Relaxed crystal structures

HfPd12Sn3 (P4/mmm), relaxed in r2SCAN:
{"group": "P4/mmm", "cell": {"a": 3.997, "c": 15.986}, "sites": [["Hf", "1a", 0, 0, 0], ["Pd", "1c", 0.5, 0.5, 0], ["Pd", "1d", 0.5, 0.5, 0.5], ["Pd", "2h", 0.5, 0.5, 0.2489], ["Pd", "4i", 0, 0.5, 0.1224], ["Pd", "4i", 0, 0.5, 0.3745], ["Sn", "1b", 0, 0, 0.5], ["Sn", "2g", 0, 0, 0.2505]]}

HfPd6Pb (P4/mmm), relaxed in r2SCAN:
{"group": "P4/mmm", "cell": {"a": 4.021, "c": 8.088}, "sites": [["Hf", "1a", 0, 0, 0], ["Pd", "1c", 0.5, 0.5, 0], ["Pd", "1d", 0.5, 0.5, 0.5], ["Pd", "4i", 0, 0.5, 0.239], ["Pb", "1b", 0, 0, 0.5]]}

HfPd6Ge (P4/mmm), relaxed in r2SCAN:
{"group": "P4/mmm", "cell": {"a": 3.947, "c": 7.86}, "sites": [["Hf", "1a", 0, 0, 0], ["Pd", "1c", 0.5, 0.5, 0], ["Pd", "1d", 0.5, 0.5, 0.5], ["Pd", "4i", 0, 0.5, 0.2531], ["Ge", "1b", 0, 0, 0.5]]}

HfPt6Pb (P4/mmm), relaxed in r2SCAN:
{"group": "P4/mmm", "cell": {"a": 4.04, "c": 8.168}, "sites": [["Hf", "1a", 0, 0, 0], ["Pt", "1c", 0.5, 0.5, 0], ["Pt", "1d", 0.5, 0.5, 0.5], ["Pt", "4i", 0, 0.5, 0.2375], ["Pb", "1b", 0, 0, 0.5]]}

HfPt12Pb3 (P4/mmm), relaxed in r2SCAN:
{"group": "P4/mmm", "cell": {"a": 4.063, "c": 16.379}, "sites": [["Hf", "1a", 0, 0, 0], ["Pt", "1c", 0.5, 0.5, 0], ["Pt", "1d", 0.5, 0.5, 0.5], ["Pt", "2h", 0.5, 0.5, 0.247], ["Pt", "4i", 0, 0.5, 0.1176], ["Pt", "4i", 0, 0.5, 0.3738], ["Pb", "1b", 0, 0, 0.5], ["Pb", "2g", 0, 0, 0.2477]]}

HfPd12Pb3 (P4/mmm), relaxed in r2SCAN:
{"group": "P4/mmm", "cell": {"a": 4.043, "c": 16.246}, "sites": [["Hf", "1a", 0, 0, 0], ["Pd", "1c", 0.5, 0.5, 0], ["Pd", "1d", 0.5, 0.5, 0.5], ["Pd", "2h", 0.5, 0.5, 0.2469], ["Pd", "4i", 0, 0.5, 0.1182], ["Pd", "4i", 0, 0.5, 0.3736], ["Pb", "1b", 0, 0, 0.5], ["Pb", "2g", 0, 0, 0.2483]]}

HfPd12Ge3 (P4/mmm), relaxed in r2SCAN:
{"group": "P4/mmm", "cell": {"a": 3.924, "c": 15.64}, "sites": [["Hf", "1a", 0, 0, 0], ["Pd", "1c", 0.5, 0.5, 0], ["Pd", "1d", 0.5, 0.5, 0.5], ["Pd", "2h", 0.5, 0.5, 0.2525], ["Pd", "4i", 0, 0.5, 0.1277], ["Pd", "4i", 0, 0.5, 0.3762], ["Ge", "1b", 0, 0, 0.5], ["Ge", "2g", 0, 0, 0.2555]]}

HfPt12Sn3 (P4/mmm), relaxed in r2SCAN:
{"group": "P4/mmm", "cell": {"a": 4.017, "c": 16.124}, "sites": [["Hf", "1a", 0, 0, 0], ["Pt", "1c", 0.5, 0.5, 0], ["Pt", "1d", 0.5, 0.5, 0.5], ["Pt", "2h", 0.5, 0.5, 0.2492], ["Pt", "4i", 0, 0.5, 0.122], ["Pt", "4i", 0, 0.5, 0.3747], ["Sn", "1b", 0, 0, 0.5], ["Sn", "2g", 0, 0, 0.2499]]}
